Relaxed structures: Fd-3m Y2Ti2O7(100) on Ia-3 Sc2O3(100)

2 cells of Y2Ti2O7(100) on 1 of Sc2O3(100), with [001] along [001]; the film is strained by −2.4% and −2.4% in the plane and +1.8% along its normal. The learned potential PET-MAD placed the film on the substrate, for up to three pairs of terminations. DFT then relaxed up to 6 Å on each side of the interface, with the rest of the substrate held and the rest of the film rigid, and the same atoms of each slab alone.

The interface (208 O, 64 Sc, 32 Ti and 32 Y atoms), relaxed in r2SCAN+rVV10:
336
Lattice="9.8413 0 0 0 9.8413 0 0 0 60.48" pbc="T T F"
O 8.486 6.121 7.749
O 6.272 3.726 7.75
Sc 5.436 2.523 8.909
Sc 7.379 4.925 8.866
Sc 9.33 7.316 8.912
Sc 2.461 0.001 9.318
O 3.631 1.706 9.597
O 1.294 8.139 9.595
O 6.395 1.089 9.898
O 8.736 3.509 9.904
O 6.023 6.335 9.903
O 8.369 8.752 9.899
O 1.22 0.989 10.404
O 6.046 3.674 10.421
O 8.712 6.167 10.42
O 3.703 8.853 10.405
Sc 7.507 2.391 11.072
Sc 7.256 7.45 11.072
Sc 5.036 0.363 11.176
Sc 9.727 9.479 11.178
Sc 2.496 2.328 11.27
Sc 9.573 4.614 11.291
Sc 5.191 5.227 11.292
Sc 2.428 7.515 11.272
O 3.816 3.744 12.097
O 1.106 6.099 12.096
O 8.817 1.152 12.155
O 5.946 8.691 12.156
O 1.144 3.413 12.406
O 3.778 6.429 12.407
O 3.425 1.072 12.477
O 1.496 8.77 12.478
O 6.117 1.499 12.606
O 8.262 3.804 12.558
O 6.502 6.04 12.558
O 8.647 8.345 12.605
Sc 2.46 4.919 13.224
Sc 7.38 0 13.309
Sc 9.483 2.446 13.64
Sc 4.604 2.463 13.634
Sc 0.318 7.379 13.635
Sc 5.28 7.397 13.639
Sc 2.46 0 14.009
Sc 7.38 4.921 14.041
O 1.17 1.522 14.699
O 6.091 3.399 14.699
O 8.671 6.442 14.699
O 3.75 8.32 14.699
O 8.32 1.066 14.804
O 3.399 3.855 14.804
O 1.522 5.987 14.804
O 6.442 8.775 14.804
O 3.855 1.17 15.155
O 8.775 3.75 15.155
O 5.987 6.091 15.155
O 1.066 8.671 15.155
Sc 0 0.351 16.094
Sc 2.46 2.46 16.094
Sc 7.381 2.46 16.094
Sc 4.921 4.57 16.094
Sc 0 5.272 16.094
Sc 2.46 7.381 16.094
Sc 7.381 7.381 16.094
Sc 4.921 9.49 16.094
O 5.987 1.17 17.033
O 1.066 3.75 17.033
O 3.855 6.091 17.033
O 8.775 8.671 17.033
O 1.522 1.066 17.384
O 6.442 3.855 17.384
O 8.32 5.987 17.384
O 3.399 8.775 17.384
O 8.671 1.522 17.488
O 3.75 3.399 17.488
O 1.17 6.442 17.488
O 6.091 8.32 17.488
Sc 7.381 0 18.203
Sc 2.46 4.921 18.203
Sc 0.351 2.46 18.554
Sc 5.272 2.46 18.554
Sc 4.57 7.381 18.554
Sc 9.49 7.381 18.554
Sc 2.46 0 18.905
Sc 7.381 4.921 18.905
O 3.75 1.522 19.62
O 8.671 3.399 19.62
O 6.091 6.442 19.62
O 1.17 8.32 19.62
O 6.442 1.066 19.724
O 1.522 3.855 19.724
O 3.399 5.987 19.724
O 8.32 8.775 19.724
O 1.066 1.17 20.076
O 5.987 3.75 20.076
O 8.775 6.091 20.076
O 3.855 8.671 20.076
Sc 4.921 0.351 21.014
Sc 2.46 2.46 21.014
Sc 7.381 2.46 21.014
Sc 0 4.57 21.014
Sc 4.921 5.272 21.014
Sc 2.46 7.381 21.014
Sc 7.381 7.381 21.014
Sc 0 9.49 21.014
O 8.775 1.17 21.953
O 3.855 3.75 21.953
O 1.066 6.091 21.953
O 5.987 8.671 21.953
O 3.399 1.066 22.305
O 8.32 3.855 22.305
O 6.442 5.987 22.305
O 1.522 8.775 22.305
O 6.091 1.522 22.409
O 1.17 3.399 22.409
O 3.75 6.442 22.409
O 8.671 8.32 22.409
Sc 2.458 4.923 23.067
Sc 7.375 9.828 23.069
Sc 9.523 2.461 23.45
Sc 4.546 2.44 23.475
Sc 0.362 7.392 23.491
Sc 5.241 7.39 23.508
Sc 2.491 9.816 23.832
Sc 7.378 4.955 23.888
O 8.342 1.035 24.538
O 1.21 1.499 24.492
O 6.023 3.464 24.648
O 3.315 3.811 24.572
O 1.584 6.007 24.581
O 3.746 8.31 24.589
O 6.422 8.81 24.635
O 8.702 6.439 24.733
O 3.909 1.143 24.987
O 8.731 3.743 24.962
O 6.005 6.127 25.039
O 1.058 8.662 24.969
Sc 7.362 2.285 25.704
Sc 4.648 4.619 25.823
Sc 0.241 5.185 25.817
Sc 0.07 0.365 25.879
Sc 7.355 7.599 25.891
Sc 2.535 2.368 26.032
Sc 2.37 7.44 26.089
Sc 4.879 9.49 26.055
O 6.182 1.067 26.813
O 1.08 3.638 26.798
O 8.643 8.888 26.791
O 3.78 6.097 26.876
O 8.696 1.756 27.087
O 1.473 1.026 27.202
O 3.784 3.481 27.201
O 1.11 6.275 27.231
O 3.463 8.71 27.293
O 6.137 8.199 27.415
Sc 7.584 0.235 27.932
Sc 2.407 4.83 28.076
Sc 0.419 2.246 28.281
Sc 4.476 7.384 28.335
O 1.474 3.506 29.411
O 8.759 1.095 29.579
O 3.337 5.87 29.635
O 5.232 7.629 30.172
Ti 4.05 6.489 31.292
Ti 8.97 1.322 31.408
Y 2.047 3.761 31.443
Y 6.753 8.348 31.569
O 8.786 9.505 32.115
O 0.539 2.193 32.176
O 7.711 2.233 32.248
O 3.95 4.797 32.184
O 2.772 7.29 32.207
O 0.667 4.967 32.501
O 5.63 9.828 32.494
O 2.295 0.028 32.634
O 5.348 7.069 32.635
O 7.134 4.87 32.659
O 3.008 2.65 33.147
O 7.909 7.474 33.224
Y 8.905 3.849 33.498
Y 3.997 8.812 33.578
Ti 1.768 1.285 33.697
Ti 6.649 6.12 33.787
Y 6.404 1.387 33.91
Ti 4.08 4.006 33.914
Y 1.516 6.331 33.893
Ti 8.963 8.877 33.949
O 0.361 0.293 34.657
O 5.333 5.133 34.819
O 2.84 4.788 34.948
O 4.94 2.68 34.969
O 7.791 2.674 35.034
O 0.822 2.766 35.018
O 0.048 7.643 34.988
O 7.741 9.692 34.974
O 2.883 0.66 35.099
O 7.9 5.486 35.096
O 2.886 7.621 35.054
O 5.814 7.588 35.14
O 5.329 0.244 35.595
O 0.512 5.257 35.676
Y 9.053 1.523 36.338
Ti 1.584 3.855 36.316
Ti 6.501 8.764 36.337
Ti 4.11 1.458 36.385
Y 6.628 3.932 36.364
Y 4.13 6.433 36.364
Ti 9.027 6.366 36.398
Y 1.7 8.865 36.359
O 2.892 2.705 37.187
O 7.812 7.626 37.187
O 0.431 0.248 37.635
O 3.337 0.244 37.631
O 7.366 0.246 37.633
O 5.351 2.267 37.634
O 0.436 3.153 37.637
O 2.445 5.167 37.633
O 5.352 5.169 37.635
O 8.257 5.164 37.631
O 0.431 7.187 37.634
O 5.357 8.073 37.637
O 7.813 2.708 38.082
O 2.893 7.629 38.082
Y 1.662 1.473 38.921
Ti 6.586 1.473 38.907
Y 4.124 3.932 38.914
Ti 9.051 3.936 38.915
Ti 1.665 6.393 38.907
Y 6.583 6.394 38.921
Ti 4.13 8.857 38.915
Y 9.045 8.852 38.914
O 5.351 0.249 39.75
O 0.431 5.17 39.75
O 7.815 0.695 40.196
O 2.891 2.709 40.2
O 5.794 2.704 40.201
O 9.827 2.711 40.2
O 7.811 4.725 40.197
O 2.894 5.616 40.196
O 0.874 7.624 40.201
O 4.906 7.632 40.2
O 7.812 7.629 40.2
O 2.891 9.646 40.197
O 0.432 0.247 40.648
O 5.353 5.168 40.648
Y 4.12 1.478 41.485
Ti 9.043 1.473 41.481
Y 1.661 3.943 41.477
Ti 6.586 3.928 41.472
Ti 4.122 6.394 41.481
Y 9.04 6.399 41.485
Ti 1.666 8.849 41.472
Y 6.582 8.864 41.477
O 7.812 2.705 42.316
O 2.892 7.626 42.316
O 2.445 0.246 42.762
O 5.352 0.248 42.764
O 8.257 0.244 42.759
O 0.431 2.267 42.763
O 5.357 3.153 42.766
O 0.431 5.169 42.764
O 3.337 5.164 42.759
O 7.366 5.167 42.762
O 5.351 7.187 42.763
O 0.436 8.073 42.766
O 2.893 2.708 43.211
O 7.813 7.629 43.211
Ti 1.665 1.473 44.036
Ti 4.13 3.936 44.044
Y 9.045 3.932 44.043
Ti 6.586 6.393 44.036
Y 4.124 8.852 44.043
Ti 9.051 8.857 44.044
Y 6.583 1.473 44.05
Y 1.662 6.394 44.05
O 0.431 0.249 44.879
O 5.351 5.17 44.879
O 2.894 0.695 45.325
O 0.874 2.704 45.33
O 4.906 2.711 45.329
O 7.812 2.709 45.328
O 2.891 4.725 45.326
O 7.815 5.616 45.325
O 2.891 7.629 45.328
O 5.794 7.624 45.33
O 9.827 7.632 45.329
O 7.811 9.646 45.326
O 5.353 0.247 45.777
O 0.432 5.168 45.777
Y 9.082 1.472 46.601
Ti 4.202 1.557 46.622
Ti 1.696 3.949 46.573
Y 6.551 3.945 46.623
Y 4.162 6.393 46.601
Ti 9.123 6.478 46.622
Y 1.63 8.866 46.623
Ti 6.616 8.87 46.573
O 2.857 2.685 47.327
O 7.778 7.606 47.327
O 5.43 2.242 47.764
O 0.509 7.163 47.764
O 7.505 0.229 47.863
O 2.585 5.15 47.863
O 0.491 0.311 47.956
O 5.412 5.231 47.956
O 3.334 0.37 48.118
O 0.507 3.184 48.091
O 8.255 5.291 48.118
O 5.427 8.104 48.091
O 7.888 2.826 48.152
O 2.967 7.747 48.152
Ti 6.828 1.493 49.08
Y 1.791 1.682 49.148
Ti 9.048 4.06 49.147
Ti 1.907 6.414 49.08
Y 6.711 6.603 49.148
Ti 4.128 8.981 49.147
Y 4.127 4.272 49.486
Y 9.048 9.193 49.486
O 5.511 0.247 49.811
O 0.59 5.168 49.811
O 5.857 2.846 50.191
O 0.936 7.767 50.191
O 8.064 1.142 50.285
O 3.143 6.063 50.285
O 3.18 2.565 50.549
O 8.101 7.486 50.549
O 0.838 0.427 50.826
O 5.759 5.348 50.826
O 8.382 4.273 50.983
O 3.461 9.194 50.983
Y 4.684 1.429 51.469
Ti 6.588 3.898 51.48
Y 9.605 6.35 51.469
Ti 1.668 8.819 51.48
O 5.82 2.885 52.733
O 0.9 7.806 52.733

The strained slab of Fd-3m Y2Ti2O7(100) alone (112 O, 32 Ti and 32 Y atoms), relaxed in r2SCAN+rVV10:
176
Lattice="9.8413 0 0 0 9.8413 0 0 0 35.84" pbc="T T F"
O 0.234 2.295 6.678
O 5.158 7.214 6.679
Ti 9.062 1.516 7.924
Y 1.697 3.396 7.933
Ti 4.145 6.434 7.925
Y 6.619 8.317 7.935
O 3.756 4.646 8.434
O 8.674 9.569 8.433
O 7.616 2.355 8.575
O 2.697 7.274 8.574
O 0.571 4.899 8.868
O 5.489 9.821 8.867
O 1.987 0.04 9.103
O 6.918 4.967 9.098
O 0.272 2.224 9.223
O 5.194 7.145 9.225
O 2.879 2.585 9.602
O 7.801 7.509 9.604
Y 8.693 3.966 9.913
Y 3.769 8.888 9.911
Ti 1.634 1.261 10.327
Y 6.391 1.358 10.26
Ti 4.005 3.958 10.259
Ti 6.558 6.181 10.326
Y 1.471 6.28 10.26
Ti 8.927 8.88 10.258
O 0.312 0.193 11.259
O 4.883 2.651 11.312
O 2.778 4.744 11.305
O 5.235 5.111 11.255
O 9.805 7.574 11.312
O 7.698 9.665 11.305
O 7.752 2.669 11.446
O 2.833 7.591 11.446
O 2.905 0.576 11.537
O 7.827 5.495 11.537
O 0.89 2.655 11.638
O 5.814 7.571 11.64
O 5.374 0.302 12.081
O 0.456 5.226 12.083
Ti 4.11 1.461 12.822
Y 9.042 1.541 12.788
Ti 1.591 3.878 12.785
Y 6.586 3.918 12.801
Ti 9.031 6.383 12.822
Y 4.122 6.462 12.786
Y 1.665 8.839 12.801
Ti 6.512 8.798 12.785
O 2.89 2.725 13.628
O 7.811 7.646 13.628
O 0.429 0.268 14.076
O 3.335 0.263 14.071
O 7.364 0.266 14.073
O 5.35 2.286 14.074
O 0.435 3.172 14.078
O 2.444 5.187 14.073
O 5.35 5.188 14.076
O 8.256 5.184 14.071
O 0.429 7.207 14.074
O 5.355 8.093 14.078
O 7.812 2.728 14.522
O 2.891 7.649 14.522
Ti 6.584 1.492 15.348
Ti 1.664 6.413 15.348
Y 1.66 1.492 15.362
Y 4.123 3.951 15.355
Ti 9.049 3.956 15.355
Y 6.581 6.413 15.362
Ti 4.128 8.877 15.355
Y 9.043 8.872 15.355
O 5.35 0.269 16.19
O 0.429 5.189 16.19
O 7.813 0.715 16.636
O 2.89 2.728 16.64
O 5.793 2.723 16.641
O 9.825 2.73 16.641
O 7.81 4.745 16.638
O 2.893 5.635 16.636
O 0.872 7.644 16.641
O 7.81 7.649 16.64
O 4.905 7.651 16.641
O 2.889 9.665 16.638
O 0.431 0.267 17.089
O 5.351 5.187 17.089
Y 4.118 1.498 17.925
Ti 9.042 1.493 17.921
Ti 6.585 3.948 17.913
Y 1.66 3.962 17.917
Ti 4.121 6.414 17.921
Y 9.039 6.418 17.925
Ti 1.664 8.868 17.913
Y 6.58 8.883 17.917
O 7.811 2.725 18.757
O 2.89 7.646 18.757
O 2.444 0.266 19.202
O 5.35 0.268 19.204
O 8.256 0.263 19.2
O 0.429 2.286 19.203
O 5.355 3.172 19.206
O 0.429 5.188 19.204
O 3.335 5.184 19.2
O 7.364 5.187 19.202
O 5.35 7.207 19.203
O 0.435 8.093 19.206
O 2.891 2.728 19.651
O 7.812 7.649 19.651
Ti 1.664 1.492 20.477
Y 6.581 1.492 20.491
Ti 4.128 3.956 20.484
Y 9.043 3.951 20.483
Y 1.66 6.413 20.491
Ti 6.584 6.413 20.477
Y 4.123 8.872 20.483
Ti 9.049 8.877 20.484
O 0.429 0.269 21.319
O 5.35 5.189 21.319
O 2.893 0.715 21.765
O 0.872 2.723 21.77
O 4.905 2.73 21.769
O 7.81 2.728 21.769
O 2.889 4.745 21.766
O 7.813 5.635 21.765
O 2.89 7.649 21.769
O 5.793 7.644 21.77
O 9.825 7.651 21.769
O 7.81 9.665 21.766
O 5.351 0.267 22.218
O 0.431 5.187 22.218
Y 9.081 1.492 23.041
Ti 1.694 3.969 23.014
Y 4.16 6.412 23.041
Ti 6.615 8.889 23.014
Ti 4.2 1.577 23.062
Y 6.549 3.965 23.063
Ti 9.121 6.497 23.062
Y 1.628 8.885 23.063
O 2.856 2.705 23.767
O 7.776 7.625 23.767
O 5.428 2.261 24.205
O 0.508 7.182 24.205
O 7.504 0.249 24.303
O 2.583 5.17 24.303
O 0.49 0.33 24.396
O 5.41 5.251 24.396
O 0.505 3.203 24.531
O 5.426 8.124 24.531
O 3.332 0.39 24.558
O 7.886 2.846 24.593
O 8.253 5.31 24.558
O 2.966 7.766 24.593
Ti 6.826 1.513 25.52
Ti 1.905 6.433 25.52
Y 1.789 1.702 25.588
Ti 9.047 4.08 25.587
Y 6.71 6.622 25.588
Ti 4.126 9 25.587
Y 4.126 4.291 25.927
Y 9.046 9.212 25.927
O 5.509 0.266 26.252
O 0.588 5.187 26.252
O 5.855 2.866 26.632
O 0.935 7.787 26.632
O 8.062 1.162 26.726
O 3.142 6.083 26.726
O 3.179 2.585 26.99
O 8.099 7.505 26.99
O 0.837 0.447 27.266
O 5.757 5.368 27.266
O 8.38 4.293 27.424
O 3.459 9.213 27.424
Y 4.682 1.449 27.91
Ti 6.587 3.918 27.92
Y 9.603 6.37 27.91
Ti 1.666 8.839 27.92
O 5.819 2.905 29.174
O 0.898 7.825 29.174

The interface (208 O, 64 Sc, 32 Ti and 32 Y atoms), relaxed in r2SCAN+rVV10:
336
Lattice="9.8413 0 0 0 9.8413 0 0 0 60.48" pbc="T T F"
O 6.272 3.726 7.83
O 8.486 6.121 7.829
Sc 7.379 4.925 8.946
Sc 5.436 2.523 8.989
Sc 9.33 7.316 8.993
Sc 2.461 0.001 9.398
O 3.631 1.706 9.677
O 1.294 8.139 9.675
O 6.395 1.089 9.978
O 8.736 3.509 9.984
O 6.023 6.335 9.983
O 8.369 8.752 9.979
O 1.22 0.989 10.484
O 6.046 3.674 10.501
O 8.712 6.167 10.5
O 3.703 8.853 10.485
Sc 7.507 2.391 11.152
Sc 7.256 7.45 11.152
Sc 5.036 0.363 11.256
Sc 9.727 9.479 11.258
Sc 2.496 2.328 11.35
Sc 9.573 4.614 11.371
Sc 5.191 5.227 11.372
Sc 2.428 7.515 11.352
O 8.817 1.152 12.235
O 3.816 3.744 12.177
O 1.106 6.099 12.176
O 5.946 8.691 12.236
O 1.144 3.413 12.486
O 3.778 6.429 12.487
O 3.425 1.072 12.558
O 8.262 3.804 12.638
O 6.502 6.04 12.637
O 1.496 8.77 12.558
O 6.117 1.499 12.686
O 8.647 8.345 12.685
Sc 2.46 4.919 13.304
Sc 7.38 0 13.389
Sc 9.483 2.446 13.72
Sc 4.604 2.463 13.714
Sc 0.318 7.379 13.715
Sc 5.28 7.397 13.719
Sc 2.46 0 14.089
Sc 7.38 4.921 14.121
O 1.17 1.522 14.779
O 6.091 3.399 14.779
O 8.671 6.442 14.779
O 3.75 8.32 14.779
O 8.32 1.066 14.884
O 3.399 3.855 14.884
O 1.522 5.987 14.884
O 6.442 8.775 14.884
O 3.855 1.17 15.235
O 8.775 3.75 15.235
O 5.987 6.091 15.235
O 1.066 8.671 15.235
Sc 0 0.351 16.174
Sc 2.46 2.46 16.174
Sc 7.381 2.46 16.174
Sc 4.921 4.57 16.174
Sc 0 5.272 16.174
Sc 2.46 7.381 16.174
Sc 7.381 7.381 16.174
Sc 4.921 9.49 16.174
O 5.987 1.17 17.113
O 1.066 3.75 17.113
O 3.855 6.091 17.113
O 8.775 8.671 17.113
O 1.522 1.066 17.464
O 6.442 3.855 17.464
O 8.32 5.987 17.464
O 3.399 8.775 17.464
O 8.671 1.522 17.568
O 3.75 3.399 17.568
O 1.17 6.442 17.568
O 6.091 8.32 17.568
Sc 7.381 0 18.283
Sc 2.46 4.921 18.283
Sc 0.351 2.46 18.634
Sc 5.272 2.46 18.634
Sc 4.57 7.381 18.634
Sc 9.49 7.381 18.634
Sc 2.46 0 18.985
Sc 7.381 4.921 18.985
O 3.75 1.522 19.7
O 8.671 3.399 19.7
O 6.091 6.442 19.7
O 1.17 8.32 19.7
O 6.442 1.066 19.804
O 1.522 3.855 19.804
O 3.399 5.987 19.804
O 8.32 8.775 19.804
O 1.066 1.17 20.156
O 5.987 3.75 20.156
O 8.775 6.091 20.156
O 3.855 8.671 20.156
Sc 4.921 0.351 21.094
Sc 2.46 2.46 21.094
Sc 7.381 2.46 21.094
Sc 0 4.57 21.094
Sc 4.921 5.272 21.094
Sc 2.46 7.381 21.094
Sc 7.381 7.381 21.094
Sc 0 9.49 21.094
O 8.775 1.17 22.033
O 3.855 3.75 22.033
O 1.066 6.091 22.033
O 5.987 8.671 22.033
O 3.399 1.066 22.385
O 8.32 3.855 22.385
O 6.442 5.987 22.385
O 1.522 8.775 22.385
O 6.091 1.522 22.489
O 1.17 3.399 22.489
O 3.75 6.442 22.489
O 8.671 8.32 22.489
Sc 2.461 4.921 23.145
Sc 7.382 0 23.158
Sc 4.555 2.446 23.554
Sc 9.523 2.456 23.557
Sc 0.365 7.397 23.557
Sc 5.245 7.381 23.566
Sc 2.456 -0.001 23.901
Sc 7.381 4.925 23.974
O 1.188 1.515 24.612
O 3.323 3.812 24.648
O 1.589 6.021 24.645
O 3.736 8.335 24.584
O 8.337 1.046 24.672
O 6.435 8.791 24.692
O 6.052 3.429 24.761
O 8.717 6.415 24.78
O 3.883 1.16 25.043
O 1.033 8.68 25.04
O 8.75 3.733 25.09
O 6.022 6.115 25.119
Sc 7.402 2.285 25.889
Sc 4.657 4.606 25.904
Sc 0.27 5.208 25.9
Sc 7.407 7.572 25.912
Sc 0.061 0.35 26.043
Sc 4.862 9.505 26.007
Sc 2.554 2.381 26.132
Sc 2.353 7.451 26.124
O 6.135 1.03 26.837
O 1.116 3.689 26.917
O 3.739 6.111 26.862
O 8.653 8.818 26.867
O 1.479 1.06 27.317
O 3.814 3.482 27.276
O 1.113 6.307 27.296
O 3.504 8.719 27.251
O 8.648 1.64 27.379
O 6.206 8.183 27.485
Sc 7.391 0.061 28.001
Sc 4.571 7.38 28.242
Sc 0.472 2.391 28.346
Sc 2.495 4.909 28.252
O 4.294 5.625 29.44
O 1.657 3.511 29.507
O 7.1 0.423 30.064
O 9.02 2.632 30.077
O 1.901 6.055 30.103
O 4.234 8.088 30.104
Ti 3.515 6.426 30.837
Y 0.622 4.411 31.074
Ti 8.033 1.627 31.173
Y 5.251 9.564 31.28
O 6.341 1.721 32.222
O 9.064 0.582 32.29
O 4.42 5.426 32.325
O 1.672 3.171 32.513
O 8.566 3.197 32.515
O 3.71 8.019 32.546
O 6.492 8.358 32.532
O 1.765 5.938 32.58
O 4.065 0.741 33.02
O 8.985 5.817 33.001
Y 0.456 1.922 33.654
Y 2.953 4.43 33.68
Ti 0.635 6.723 33.701
Y 5.331 6.908 33.662
O 1.244 8.512 33.669
Ti 3.021 9.179 33.727
Ti 5.49 1.818 33.823
Ti 8.083 4.34 33.815
Y 8.001 9.119 33.782
O 6.697 3.148 34.622
O 6.264 0.608 34.94
O 4.202 2.748 34.905
O 7.063 5.639 34.924
O 2.122 0.696 35.013
O 9.211 3.602 35.026
O 9.089 0.702 35.082
O 4.207 5.628 35.093
O 1.373 5.813 35.148
O 9.149 7.646 35.065
O 3.999 8.452 35.127
O 1.782 3.227 35.581
O 6.611 8.062 35.572
Ti 2.944 1.912 36.239
Y 5.477 4.364 36.221
Y 7.903 1.928 36.315
Ti 7.893 6.829 36.254
Ti 0.556 4.418 36.377
Ti 5.42 9.289 36.367
Y 0.475 9.357 36.359
Y 3.082 6.742 36.483
O 4.213 0.695 37.152
O 9.134 5.615 37.152
O 6.675 0.248 37.597
O 1.752 1.139 37.595
O 3.774 3.154 37.598
O 6.677 3.155 37.6
O 9.581 3.16 37.601
O 1.754 5.169 37.597
O 6.672 6.06 37.595
O 1.756 8.075 37.6
O 4.661 8.08 37.601
O 8.695 8.075 37.598
O 9.137 0.696 38.046
O 4.216 5.616 38.046
Ti 0.524 1.933 38.879
Y 5.439 1.927 38.878
Ti 2.981 4.389 38.872
Y 7.901 4.385 38.886
Y 0.519 6.848 38.878
Ti 5.444 6.854 38.879
Y 2.981 9.306 38.886
Ti 7.901 9.309 38.872
O 1.757 3.154 39.714
O 6.678 8.075 39.714
O 1.312 0.694 40.161
O 4.217 0.694 40.164
O 7.124 0.697 40.16
O 9.139 2.709 40.165
O 4.212 3.597 40.165
O 2.203 5.618 40.16
O 6.233 5.614 40.161
O 9.137 5.615 40.164
O 4.219 7.63 40.165
O 9.132 8.518 40.165
O 6.676 3.156 40.613
O 1.755 8.076 40.613
Y 2.986 1.922 41.449
Ti 7.902 1.925 41.445
Y 0.53 4.385 41.441
Ti 5.436 4.389 41.437
Ti 2.981 6.846 41.445
Y 7.907 6.843 41.449
Ti 0.515 9.31 41.437
Y 5.451 9.306 41.441
O 9.134 0.695 42.281
O 4.213 5.615 42.281
O 1.754 0.248 42.726
O 6.672 1.139 42.724
O 1.756 3.155 42.728
O 4.661 3.16 42.73
O 8.695 3.154 42.727
O 6.675 5.169 42.726
O 1.752 6.06 42.724
O 3.774 8.075 42.727
O 6.677 8.075 42.728
O 9.581 8.08 42.73
O 4.216 0.696 43.175
O 9.137 5.616 43.175
Y 0.519 1.927 44.007
Ti 5.444 1.933 44.008
Y 2.981 4.385 44.014
Ti 7.901 4.389 44
Y 5.439 6.848 44.007
Ti 0.524 6.854 44.008
Ti 2.981 9.309 44
Y 7.901 9.306 44.014
O 6.678 3.154 44.843
O 1.757 8.075 44.843
O 2.203 0.697 45.289
O 6.233 0.694 45.29
O 9.137 0.694 45.293
O 4.219 2.709 45.293
O 9.132 3.597 45.294
O 1.312 5.614 45.29
O 4.217 5.615 45.293
O 7.124 5.618 45.289
O 9.139 7.63 45.293
O 4.212 8.518 45.294
O 1.755 3.156 45.741
O 6.676 8.076 45.741
Ti 3.001 1.909 46.456
Y 5.467 4.37 46.544
Ti 7.921 6.83 46.456
Y 0.546 9.29 46.544
Y 7.908 1.916 46.634
Y 2.987 6.837 46.634
Ti 0.505 4.4 46.653
Ti 5.426 9.32 46.653
O 4.201 0.708 47.307
O 9.121 5.629 47.307
O 1.787 1.111 47.807
O 3.803 3.125 47.807
O 6.655 3.178 47.815
O 6.707 6.032 47.807
O 8.723 8.045 47.807
O 1.734 8.098 47.815
O 6.633 0.296 47.988
O 9.535 3.201 47.993
O 1.712 5.216 47.988
O 4.614 8.122 47.993
O 9.097 0.737 48.296
O 4.176 5.657 48.296
Ti 0.699 1.829 49.049
Ti 3.085 4.212 49.047
Ti 5.62 6.749 49.049
Ti 8.006 9.133 49.047
Y 5.416 1.948 49.189
Y 7.882 4.413 49.191
Y 0.496 6.869 49.189
Y 2.962 9.333 49.191
O 1.709 3.203 49.947
O 6.63 8.124 49.947
O 1.159 0.649 50.317
O 4.263 3.748 50.315
O 6.08 5.569 50.317
O 9.183 8.668 50.315
O 4.101 0.809 50.415
O 9.022 5.73 50.415
O 6.886 2.945 50.583
O 1.965 7.865 50.583
Y 2.942 1.971 51.737
Ti 5.808 4.021 51.739
Y 7.862 6.891 51.737
Ti 0.887 8.942 51.739
O 1.877 0.263 52.681
O 4.641 3.033 52.682
O 6.798 5.184 52.681
O 9.561 7.953 52.682
